Relaxed structures: amorphous SiO2/HfO2 with an oxide layer of 75% Bi and 25% Ge

Each slab has the added oxide between SiO2 below and HfO2 above. Learned potentials melted, quenched and relaxed it. DFT then relaxed only its middle, for up to 12 steps.

A slab (Bi6Ge2Hf24O109Si24), relaxed in r2SCAN:
165
Lattice="10.5 0 0 0 10.5 0 0 0 30" pbc="T T F"
O 7.79 6.24 5.502
O 10.41 6.859 5.492
O 4.939 6.402 5.554
O 6.233 4.165 5.727
O 9.533 4.225 5.833
O 2.525 7.428 5.877
O 0.733 9.463 5.864
O 2.498 0.951 6.042
O 10.414 1.648 6.149
O 7.831 2.153 6.124
Si 6.339 5.727 6.058
Si 9.263 5.832 6.085
Si 0.988 7.881 6.213
O 5.089 1.95 6.286
Si 1.001 0.464 6.49
Si 6.422 2.822 6.595
Si 9.294 2.764 6.558
Si 3.802 6.824 6.669
Si 3.625 1.691 6.954
O 2.949 3.075 7.441
O 4.55 7.909 7.634
O 3.467 5.588 7.703
O 6.349 5.993 7.664
O 9.305 6.053 7.709
O 0.857 7.606 7.815
O 0.977 0.293 8.096
O 1.061 4.887 8.052
O 7.126 8.416 8.139
O 3.947 0.714 8.187
O 9.174 3.035 8.182
O 6.599 3.22 8.182
Si 2.572 4.368 8.315
Si 0.24 6.236 8.445
Si 5.906 7.375 8.369
O 9.079 9.995 8.828
O 6.504 0.295 8.932
Si 7.905 3.385 9.159
Si 7.565 9.588 9.158
Si 4.998 0.705 9.45
Si 0.063 10.404 9.36
O 2.704 4.036 9.916
O 7.963 4.826 9.899
O 5.593 7.181 9.929
O 0.05 6.364 10.021
O 0.745 9.199 10.202
O 10.449 1.169 10.346
O 5.199 2.091 10.34
O 7.812 2.273 10.322
O 4.417 10.085 10.461
O 7.412 8.956 10.678
Si 6.385 7.779 11.201
Si 6.515 2.444 11.273
Si 2.317 3.896 11.518
Si 7.803 5.12 11.501
Si 0.153 6.116 11.615
Si 1.129 8.973 11.766
Si 0.291 1.415 11.92
O 1.472 2.536 11.868
O 1.435 5.199 11.924
O 7.158 6.552 11.877
O 2.716 8.734 11.948
Si 4.144 9.47 11.936
O 6.765 3.918 11.973
O 9.317 5.296 12.102
O 5.335 8.405 12.248
O 0.325 7.625 12.258
O 6.542 1.298 12.405
O 3.69 3.914 12.388
O 0.734 10.396 12.493
O 9.446 1.726 12.763
O 4.232 0.118 13.073
Bi 8.543 10.437 13.566
Si 5.515 0.939 13.657
Ge 4.313 3.926 14.044
O 4.987 2.296 14.308
O 6.522 0.069 14.549
O 5.493 5.089 14.562
O 0.662 2.938 14.842
O 1.325 8.639 15.199
O 3.146 4.04 15.338
O 9.222 0.449 15.389
Bi 2.292 2.103 15.947
Bi 9.476 2.521 15.893
O 4.17 7.6 16.194
Bi 10.047 8.183 16.253
Bi 4.877 5.46 16.634
Bi 5.915 8.737 16.573
Hf 2.489 8.651 16.791
O 0.717 6.637 17.021
O 6.715 6.709 16.95
O 3.677 10.243 16.998
O 0.464 1.757 17.147
O 0.625 9.348 17.639
O 2.837 2.511 18.135
O 6.065 4.369 18.417
O 9.09 4.694 18.633
O 9.011 7.209 18.578
O 5.84 9.557 18.581
O 5.677 1.752 18.671
O 8.857 1.905 18.659
O 2.715 7.769 18.652
O 8.819 9.892 18.685
Hf 0.057 0.588 18.762
Hf 3.874 0.81 18.835
O 2.222 5.221 18.93
Hf 0.194 6.014 18.873
Hf 7.321 5.951 18.902
O 5.177 6.76 19.041
O 2.022 0.107 19.186
Hf 7.301 0.725 19.223
Ge 3.537 6.284 19.602
O 0.477 2.264 20.023
Hf 2.188 3.386 20.05
Hf 5.658 3.335 20.139
Hf 9.134 3.344 20.176
O 0.421 7.5 20.221
Hf 9.037 8.544 20.192
Hf 5.489 8.447 20.317
Hf 2.011 8.875 20.26
O 3.83 2.258 20.424
O 7.276 7.426 20.355
O 3.999 9.986 20.548
O 7.329 2.201 20.605
O 0.289 4.708 20.616
O 7.332 4.741 20.637
O 3.965 4.79 20.605
O 7.262 9.92 20.745
O 0.131 9.971 20.655
O 3.622 7.487 20.904
O 2.066 3.59 22.325
O 5.564 3.589 22.325
O 9.065 3.589 22.326
O 2.063 8.839 22.326
O 5.565 8.839 22.328
O 9.065 8.839 22.328
O 2.066 0.864 22.521
O 5.567 0.864 22.52
O 9.065 0.863 22.525
O 2.068 6.115 22.518
O 5.564 6.114 22.521
O 9.066 6.112 22.524
Hf 0.317 5.001 22.809
Hf 3.816 5 22.81
Hf 7.314 5.001 22.81
Hf 0.316 10.25 22.812
Hf 3.815 10.251 22.81
Hf 7.315 10.25 22.814
Hf 2.067 2.337 23.908
Hf 5.566 2.335 23.908
Hf 9.065 2.335 23.91
Hf 2.067 7.584 23.908
Hf 5.565 7.585 23.91
Hf 9.066 7.585 23.911
O 0.316 1.188 24.335
O 3.817 1.188 24.335
O 7.315 1.188 24.339
O 0.316 3.627 24.279
O 3.815 3.628 24.281
O 7.311 3.627 24.28
O 0.319 6.435 24.334
O 3.816 6.437 24.337
O 7.314 6.438 24.334
O 0.316 8.875 24.283
O 3.812 8.878 24.28
O 7.315 8.877 24.286

A slab (Bi6Ge2Hf24O109Si24), relaxed in r2SCAN:
165
Lattice="10.5 0 0 0 10.5 0 0 0 30" pbc="T T F"
O 8.519 3.264 5.543
O 7.074 5.351 5.472
O 4.987 6.878 5.632
O 9.658 9.838 5.664
O 0.181 1.954 5.812
O 0.359 4.674 5.824
O 10.15 7.222 5.835
O 5.812 2.971 5.911
O 3.707 4.437 5.947
O 2.232 6.563 5.902
O 7.643 7.976 5.913
Si 7.146 3.866 6.141
Si 6.57 6.749 6.123
Si 9.993 3.36 6.235
Si 3.713 6.039 6.295
Si 9.18 8.419 6.34
Si 0.732 6.16 6.404
Si 0.029 0.477 6.463
O 3.584 1.677 6.555
Si 4.358 3.107 6.644
O 1.559 10.446 6.672
Si 2.772 0.63 7.514
O 6.54 6.491 7.711
O 9.819 3.483 7.846
O 7.267 3.893 7.766
O 9.779 0.637 7.908
O 3.912 6.239 7.899
O 0.684 6.24 8.034
O 9.44 8.628 7.959
O 3.672 9.899 8.116
O 4.418 3.445 8.215
O 2.139 1.494 8.742
Si 8.556 4.02 8.72
Si 5.299 6.483 8.723
O 8.817 5.601 9.043
Si 9.726 9.904 8.984
O 5.253 7.985 9.309
Si 10.322 6.222 9.412
Si 4.121 9.117 9.441
O 0.683 9.985 9.703
Si 4.594 3.894 9.767
O 5.431 5.302 9.811
O 8.579 0.021 9.948
O 8.399 2.986 9.948
Si 1.314 0.945 10.113
O 2.821 8.443 10.131
O 9.979 7.589 10.243
O 0.794 5.342 10.408
O 4.715 10.255 10.42
O 5.449 2.748 10.528
O 3.181 4.17 10.536
Si 8.777 1.52 10.582
O 10.45 1.701 10.738
O 2.449 0.868 11.285
Si 2.132 5.115 11.357
Si 3.869 0.163 11.739
O 7.578 1.443 11.712
Si 2.555 8.107 11.705
O 2.889 6.51 11.804
Si 6.087 2.134 11.889
Si 10.04 7.796 11.896
O 1.048 8.329 12.168
O 4.934 1.124 12.517
O 9.034 8.909 12.46
O 3.468 9.25 12.491
O 9.724 6.374 12.556
O 1.575 4.433 12.718
O 6.364 3.339 12.903
Bi 9.953 4.387 13.02
O 7.599 5.174 14.192
Bi 7.859 9.068 14.201
Si 7.039 3.639 14.343
O 8.298 2.705 14.742
O 2.117 7.873 14.903
O 10.027 5.15 15.017
O 5.001 8.614 14.958
O 8.532 7.41 15.341
O 5.848 3.563 15.41
Si 8.551 5.788 15.423
O 9.099 10.189 15.446
Bi 1.967 5.821 15.487
Ge 3.375 8.952 15.479
O 2.819 0.089 15.743
O 0.325 1.937 15.976
Hf 8.948 1.436 16.272
O 6.846 1.109 16.426
O 3.967 5.613 16.466
Bi 5.528 7.162 16.648
Hf 2.117 1.755 16.69
Ge 5.787 2.41 16.726
O 7.858 5.274 16.776
O 4.051 2.488 16.948
O 0.757 6.445 17.127
O 3.617 8.252 17.162
O 1.944 3.777 17.417
Bi 0.376 8.553 17.418
Hf 3.924 4.41 18.14
O 6.042 3.403 18.193
O 8.98 0.888 18.343
O 9.357 3.497 18.424
O 2.016 0.992 18.46
O 9.037 8.595 18.464
O 6.036 8.653 18.476
Hf 0.551 4.822 18.724
O 5.69 5.884 18.656
Bi 4.135 9.96 18.655
Hf 7.676 4.76 18.797
O 9.353 5.976 18.828
O 5.96 0.775 18.879
O 2.51 5.606 18.968
Hf 7.594 9.971 19.093
O 0.927 8.247 19.447
O 3.946 3.191 19.82
Hf 9.372 2.086 20.043
O 0.76 3.315 20.084
O 3.985 8.444 20.115
Hf 5.752 2.214 20.206
Hf 5.809 7.276 20.204
Hf 9.332 7.387 20.198
Hf 2.212 1.91 20.266
O 7.553 3.26 20.25
Hf 2.434 7.086 20.291
O 7.59 8.54 20.531
O 7.565 6.019 20.564
O 7.769 0.742 20.685
O 0.504 0.845 20.715
O 4.027 0.808 20.692
O 0.572 6.049 20.688
O 4.202 6.07 20.804
O 5.847 1.948 22.336
O 2.342 1.951 22.337
O 9.345 1.951 22.34
O 2.342 7.202 22.338
O 5.847 7.198 22.333
O 9.348 7.199 22.334
O 2.345 4.673 22.533
O 5.845 4.671 22.526
O 9.346 4.671 22.535
O 2.344 9.924 22.535
O 5.846 9.92 22.529
O 9.345 9.922 22.53
Hf 0.594 0.538 22.822
Hf 4.096 0.536 22.819
Hf 7.595 0.538 22.82
Hf 0.596 5.788 22.822
Hf 4.096 5.787 22.817
Hf 7.596 5.786 22.816
Hf 2.345 3.2 23.922
Hf 5.845 3.2 23.919
Hf 9.345 3.2 23.926
Hf 5.846 8.448 23.919
Hf 9.344 8.449 23.919
Hf 2.344 8.45 23.923
O 0.595 1.905 24.297
O 4.095 1.903 24.291
O 7.596 1.905 24.296
O 0.596 4.348 24.349
O 4.096 4.346 24.345
O 7.591 4.348 24.346
O 0.593 7.155 24.296
O 4.097 7.153 24.292
O 7.596 7.154 24.289
O 0.592 9.598 24.347
O 4.096 9.595 24.346
O 7.594 9.597 24.347

A slab (Bi6Ge2Hf24O109Si24), relaxed in r2SCAN:
165
Lattice="10.5 0 0 0 10.5 0 0 0 29" pbc="T T F"
O 1.726 0.815 5.028
O 8.563 4.352 5.082
O 9.904 9.843 5.149
O 4.494 1.259 5.227
O 8.873 7.211 5.162
O 7.326 1.817 5.352
O 9.898 2.016 5.386
O 2.766 3.223 5.41
O 5.592 3.574 5.633
Si 0.227 0.651 5.691
Si 2.967 1.622 5.721
Si 8.208 5.837 5.738
O 6.58 5.995 5.691
Si 8.563 2.838 5.768
Si 5.797 2.002 5.895
O 1.761 5.754 5.914
Si 9.53 8.482 5.977
Si 2.728 4.519 6.363
Si 5.654 4.928 6.499
O 0.451 7.987 6.531
O 4.114 5.325 6.625
Si 1.43 6.865 7.065
O 8.553 8.902 7.19
O 0.432 0.506 7.306
O 2.876 1.287 7.315
O 8.64 5.703 7.309
O 8.455 3.114 7.381
O 5.712 1.647 7.466
O 2.737 7.598 7.696
O 2.188 3.916 7.778
O 6.353 4.644 7.945
Si 7.969 4.474 8.155
Si 1.719 0.686 8.29
O 0.811 6.047 8.317
O 6.681 10.021 8.608
Si 8.082 9.222 8.688
Si 6.004 0.963 8.854
O 2.287 9.805 8.903
Si 1.674 4.835 8.997
Si 3.172 8.475 8.967
O 4.776 8.581 9.075
O 7.362 7.795 9.229
O 1.239 1.486 9.598
O 4.612 0.896 9.652
O 7.01 1.893 9.735
O 8.416 4.588 9.7
O 3.035 5.261 9.711
O 9.072 9.799 9.815
Si 5.912 7.811 9.985
O 0.911 3.95 10.083
O 5.164 6.405 10.35
O 2.788 7.721 10.369
Si 1.476 2.581 10.768
Si 3.592 6.318 10.762
O 3.073 2.508 11.134
Si 4.124 1.25 11.161
Si 7.041 1.92 11.348
Si 8.338 4.761 11.316
O 6.213 8.398 11.485
Si 9.095 10.012 11.463
O 7.648 6.157 11.736
O 3.401 10.453 11.735
O 7.504 3.414 11.825
O 8.07 0.758 11.855
O 5.528 1.675 11.936
O 0.091 10.346 11.917
O 0.617 2.485 12.131
O 9.729 4.715 12.139
O 8.641 8.645 12.228
O 3.214 6.046 12.271
Si 7.353 7.636 12.417
Bi 1.832 9.255 12.374
Si 0.1 3.706 13.107
O 1.42 4.415 13.72
O 6.963 7.447 13.951
Hf 2.666 6.034 14.174
O 2.257 10.267 14.196
O 9.639 3.142 14.295
O 3.729 7.801 14.333
Bi 7.559 3.112 14.64
O 4.283 5.078 14.911
O 0.984 7.011 14.944
Ge 3.486 9.352 15.1
O 4.937 10.277 15.39
Bi 3.085 3.145 15.622
Bi 5.887 6.425 15.649
O 7.276 4.782 15.885
O 7.609 1.52 16.035
Bi 6.942 10.007 16.047
Bi 0.626 10.411 16.239
O 2.006 5.022 16.309
Ge 0.573 6.2 16.421
O 1.933 1.53 16.511
O 2.444 8.975 16.454
O 9.462 5.974 16.927
O 3.815 3.311 17.622
O 9.365 0.192 17.745
O 6.653 6.562 17.876
O 6.554 0.047 17.985
O 9.209 3.255 17.988
O 3.875 6.83 18.048
O 1.243 6.869 17.988
O 6.696 3.31 18.11
Hf 7.972 4.972 18.106
O 1.312 10.23 18.258
O 3.841 10.326 18.291
Hf 8.003 1.636 18.357
O 1.486 3.36 18.423
Hf 2.723 5.074 18.465
Hf 2.789 8.569 18.505
Hf 2.654 1.543 18.556
Hf 10.467 3.353 19.649
O 9.421 5.213 19.599
Hf 5.497 6.866 19.574
O 9.439 8.52 19.588
Hf 5.434 3.33 19.662
O 4.247 4.974 19.737
Hf 0.015 6.917 19.737
Hf 5.391 10.242 19.667
Hf 10.349 10.284 19.664
O 4.204 1.74 19.822
O 9.361 1.583 19.918
O 4.213 8.504 19.912
O 6.786 5.087 20.049
O 1.403 1.492 20.126
O 6.741 1.541 20.078
O 1.495 5.233 20.099
O 1.486 8.489 20.107
O 6.632 8.569 20.097
O 0.321 3.324 21.753
O 5.571 3.324 21.759
O 0.319 6.825 21.754
O 5.568 6.827 21.759
O 0.318 10.324 21.754
O 5.567 10.325 21.76
O 2.849 3.325 21.953
O 8.098 3.326 21.956
O 2.847 6.825 21.953
O 8.096 6.828 21.957
O 2.846 10.325 21.954
O 8.095 10.326 21.957
Hf 1.735 1.575 22.237
Hf 6.985 1.576 22.245
Hf 1.736 5.073 22.238
Hf 6.986 5.076 22.243
Hf 1.734 8.575 22.238
Hf 6.983 8.576 22.246
Hf 4.321 3.324 23.343
Hf 9.573 3.325 23.341
Hf 4.319 6.824 23.343
Hf 9.572 6.825 23.341
Hf 4.318 10.325 23.344
Hf 9.572 10.325 23.341
O 0.367 1.576 23.709
O 5.615 1.575 23.716
O 0.367 5.073 23.709
O 5.616 5.074 23.713
O 0.367 8.575 23.712
O 5.615 8.575 23.718
O 3.174 1.576 23.766
O 8.426 1.576 23.769
O 3.175 5.075 23.767
O 8.428 5.078 23.768
O 3.174 8.575 23.765
O 8.427 8.577 23.77

A slab (Bi6Ge2Hf24O109Si24), relaxed in r2SCAN:
165
Lattice="10.5 0 0 0 10.5 0 0 0 29" pbc="T T F"
O 9.453 1.031 5.011
O 2.692 1.472 5.023
O 0.976 9.902 5.003
O 3.265 4.152 5.246
O 9.105 8.671 5.21
O 3.424 9.337 5.196
O 4.354 6.725 5.269
O 8.498 3.562 5.393
Si 9.963 10.041 5.522
O 0.69 3.065 5.641
Si 2.359 10.477 5.618
O 5.934 4.643 5.681
O 8.193 6.123 5.736
Si 9.647 2.476 5.806
Si 2.338 2.895 5.774
Si 4.397 5.188 5.884
Si 4.208 8.184 6.016
Si 7.524 4.675 6.121
Si 8.807 7.499 6.343
O 5.645 8.907 6.295
O 9.979 10.101 7.145
O 10.143 7.243 7.206
O 2.252 0.192 7.25
O 2.799 2.696 7.33
O 9.347 2.107 7.369
O 3.351 7.867 7.369
O 7.769 8.031 7.45
O 7.481 0.161 7.496
O 3.961 5.355 7.452
Si 6.704 9.219 7.48
O 7.533 4.379 7.707
Si 9.003 0.622 7.926
Si 2.952 1.328 8.195
Si 3.072 6.487 8.205
O 1.5 6.109 8.338
O 4.458 0.77 8.458
Si 0.127 6.889 8.674
O 5.91 9.087 8.856
Si 7.425 3.943 9.262
O 9.769 5.763 9.421
O 9.274 0.6 9.48
O 2.16 1.543 9.579
O 6.587 2.594 9.632
O 10.477 8.197 9.629
Si 4.984 10.175 9.58
O 3.521 6.737 9.743
O 8.87 3.517 9.886
O 6.747 5.164 10.068
O 0.984 3.878 10.326
O 3.87 9.271 10.331
Si 10.006 4.525 10.413
O 5.861 0.375 10.722
Si 1.609 2.456 10.802
Si 4.075 7.725 10.914
Si 6.616 1.754 11.041
Si 9.481 0.815 11.056
O 5.618 7.264 11.152
Si 10.024 8.292 11.205
O 0.333 1.643 11.43
Si 6.056 5.731 11.423
O 8.108 1.454 11.629
O 8.729 7.411 11.614
O 9.716 9.83 11.644
O 2.855 2.693 11.8
O 4.694 4.926 11.817
O 9.705 4.989 11.936
O 0.77 7.798 12.07
O 5.793 2.475 12.218
O 3.385 7.757 12.366
Ge 4.321 3.373 12.519
O 7.161 5.627 12.619
Si 8.71 6.117 12.613
Bi 2.047 9.344 12.75
O 9.318 6.383 14.083
O 4.087 3.379 14.205
Bi 0.861 5.823 14.295
O 0.27 3.842 14.585
O 1.266 8.831 14.556
O 3.261 0.571 15.124
O 0.518 1.192 15.239
Si 0.616 2.733 15.726
Bi 8.57 9.297 15.678
Hf 3.816 2.255 15.831
O 7.794 0.666 16.036
Hf 1.65 10.183 16.045
Bi 7.759 2.732 16.274
O 2.094 2.99 16.342
O 1.197 6.286 16.416
O 3.188 8.728 16.376
O 5.634 2.382 16.662
O 4.072 6.065 16.836
Ge 2.737 7.137 16.838
O 10.318 9.334 16.804
O 10.041 2.949 16.951
O 7.419 8.579 17.317
Bi 5.332 9.551 17.5
O 3.904 0.971 17.998
O 1.589 0.088 18.125
O 7.008 5.165 18.121
O 7.565 2.58 18.39
Hf 5.207 5.794 18.537
O 2.025 7.541 18.451
O 4.413 3.948 18.604
O 1.538 4.199 18.632
Hf 0.531 5.984 18.685
O 9.695 0.915 18.788
Hf 5.366 2.142 18.756
O 9.743 7.539 18.795
O 4.97 7.855 18.789
Hf 10.451 9.539 18.864
Hf 10.416 2.837 19.002
O 6.33 0.239 19.082
O 9.509 4.748 19.131
Bi 7.718 7.768 19.422
Hf 2.693 0.595 19.847
Hf 7.683 4.2 19.899
Hf 8.031 0.987 19.985
Hf 2.915 4.005 20.07
O 3.805 5.895 20.12
O 8.716 9.557 20.094
Hf 3.073 7.798 20.18
O 3.877 2.211 20.27
O 3.88 9.603 20.268
O 1.341 2.338 20.369
O 1.263 9.421 20.423
O 6.477 2.546 20.499
O 9.079 2.674 20.501
O 6.458 5.768 20.464
O 1.228 6.111 20.491
O 2.386 0.719 22.107
O 7.636 0.719 22.109
O 2.385 4.213 22.105
O 7.635 4.215 22.11
O 2.384 7.718 22.102
O 7.633 7.717 22.108
O 5.107 0.714 22.297
O 10.358 0.722 22.303
O 5.107 4.211 22.302
O 10.356 4.217 22.301
O 5.106 7.713 22.299
O 10.356 7.718 22.303
Hf 0.975 2.47 22.591
Hf 6.225 2.463 22.59
Hf 0.97 5.967 22.587
Hf 6.221 5.963 22.59
Hf 0.972 9.469 22.589
Hf 6.223 9.464 22.59
Hf 3.64 0.713 23.691
Hf 8.888 0.718 23.694
Hf 3.636 4.211 23.691
Hf 8.888 4.216 23.694
Hf 3.634 7.712 23.688
Hf 8.885 7.716 23.693
O 2.344 2.467 24.066
O 4.787 2.46 24.116
O 7.594 2.467 24.067
O 10.036 2.47 24.12
O 2.34 5.968 24.058
O 4.781 5.961 24.114
O 7.59 5.97 24.065
O 10.032 5.966 24.116
O 2.342 9.464 24.062
O 4.784 9.463 24.112
O 7.591 9.467 24.065
O 10.033 9.469 24.114

A slab (Bi6Ge2Hf24O109Si24), relaxed in r2SCAN:
165
Lattice="10.5 0 0 0 10.5 0 0 0 30" pbc="T T F"
O 9.097 1.572 5.41
O 8.231 4.339 5.499
O 7.171 6.848 5.5
O 8.261 9.441 5.556
O 0.413 10.182 5.8
Si 9.341 0.075 6.061
Si 8.939 3.014 6.202
O 5.529 4.785 6.171
Si 7.1 5.345 6.181
Si 7.196 8.347 6.188
O 5.653 8.899 6.206
O 3.192 10.084 6.151
O 5.599 0.946 6.385
O 2.897 3.779 6.624
O 10.487 3.394 6.713
Si 4.717 10.113 6.771
Si 1.708 10.411 6.783
O 1.726 1.472 7.222
O 7.702 2.66 7.226
Si 4.393 4.19 7.229
Si 1.526 3.075 7.287
Si 6.295 1.896 7.523
O 9.164 0.213 7.679
O 7.541 5.536 7.74
O 7.702 8.119 7.718
O 5.116 2.912 7.925
O 1.435 9.415 8.04
O 4.487 10.1 8.38
O 4.138 5.215 8.462
O 6.744 0.899 8.714
Si 7.386 6.855 8.684
O 1.603 3.578 8.82
Si 8.28 0.438 9
O 5.848 6.997 9.183
Si 1.502 9.258 9.644
O 9.026 1.696 9.659
Si 4.972 5.745 9.749
O 8.44 6.684 9.868
O 0.776 7.884 10
Si 4.325 10.16 10.006
O 8.151 9.757 10.095
O 3.014 9.229 10.234
Si 1.214 3.93 10.327
O 5.94 4.603 10.42
O 0.682 10.431 10.413
O 1.358 5.496 10.523
O 3.97 1.123 10.685
O 10.19 3.661 10.777
O 5.609 9.577 10.784
O 4.033 6.318 10.902
Si 9.193 2.432 11.062
O 2.288 3.129 11.213
Si 0.857 6.846 11.221
Si 7.123 9.486 11.339
Si 8.423 6.781 11.485
O 7.748 2.955 11.559
Si 3.075 1.869 11.832
Si 6.82 4.256 11.755
O 7.489 8.019 11.898
Si 0.532 0.271 12
O 9.944 6.807 11.985
O 9.912 1.447 12.12
O 7.774 5.481 12.145
O 1.974 7.157 12.328
Si 3.48 6.593 12.384
O 1.988 0.861 12.473
O 7.385 0.012 12.555
O 0.228 9.572 13.019
O 3.892 2.491 13.096
O 5.9 4.079 13.059
O 4.33 7.734 13.129
O 3.496 5.189 13.226
Si 4.418 3.922 13.661
Ge 7.753 10.38 14.263
Ge 3.772 8.457 14.639
O 4.112 10.15 14.627
O 9.27 0.464 14.914
O 6.723 1.12 15.011
O 7.346 8.827 14.957
Bi 0.941 10.145 14.989
O 2.092 8.253 15.072
O 4.478 3.909 15.286
O 4.757 7.515 15.764
Bi 4.945 0.95 16.083
Bi 3.914 5.458 16.645
Hf 6.666 7.938 16.583
O 8.408 6.775 16.671
O 0.073 9.296 16.739
Bi 7.718 4.519 16.791
Bi 8.32 1.245 17.093
O 5.928 5.961 17.14
Bi 0.021 7.27 17.245
O 5.906 9.784 17.167
O 6.442 2.693 17.258
O 9.445 3.126 17.509
O 1.639 4.199 18.728
O 4.46 4.497 18.661
O 9.693 0.849 18.848
O 6.958 7.94 18.818
O 1.726 8.18 18.813
O 9.576 8.255 18.805
O 1.71 0.989 18.873
O 4.544 1.003 18.888
O 7.205 4.591 18.92
O 4.486 7.89 18.931
O 7.054 0.933 19.053
Hf 0.472 2.642 19.066
Hf 5.683 2.697 19.239
Hf 5.649 6.231 19.32
Hf 0.461 9.728 19.265
Hf 5.598 9.689 19.285
Hf 3.059 1.01 20.433
O 9.439 2.855 20.412
Hf 2.818 4.516 20.377
O 9.385 6.173 20.397
Hf 2.925 7.872 20.401
Hf 8.371 7.932 20.42
Hf 8.381 0.942 20.535
O 4.104 2.813 20.575
Hf 8.367 4.564 20.593
O 4.156 6.105 20.631
O 4.098 9.72 20.634
O 9.463 9.711 20.767
O 1.571 2.696 20.885
O 6.88 2.75 20.901
O 1.71 6.211 20.937
O 6.881 6.254 20.932
O 6.902 9.677 20.889
O 1.625 9.754 20.918
O 2.773 0.973 22.572
O 8.025 0.98 22.578
O 2.775 4.477 22.573
O 8.025 4.471 22.578
O 2.774 7.975 22.577
O 8.024 7.975 22.578
O 0.246 0.974 22.767
O 5.497 0.976 22.768
O 0.247 4.476 22.77
O 5.497 4.474 22.771
O 0.246 7.975 22.771
O 5.498 7.974 22.772
Hf 1.361 2.725 23.054
Hf 6.614 2.725 23.064
Hf 1.362 6.226 23.059
Hf 6.611 6.224 23.061
Hf 1.362 9.725 23.058
Hf 6.612 9.726 23.059
Hf 4.025 0.973 24.157
Hf 9.277 0.975 24.162
Hf 4.025 4.473 24.16
Hf 9.277 4.474 24.163
Hf 4.026 7.973 24.161
Hf 9.276 7.974 24.161
O 2.731 2.726 24.527
O 7.982 2.728 24.541
O 2.731 6.225 24.534
O 7.982 6.226 24.534
O 2.731 9.729 24.532
O 7.982 9.728 24.532
O 5.172 2.722 24.586
O 10.425 2.724 24.582
O 5.173 6.223 24.585
O 10.424 6.225 24.585
O 5.172 9.724 24.583
O 10.424 9.725 24.585
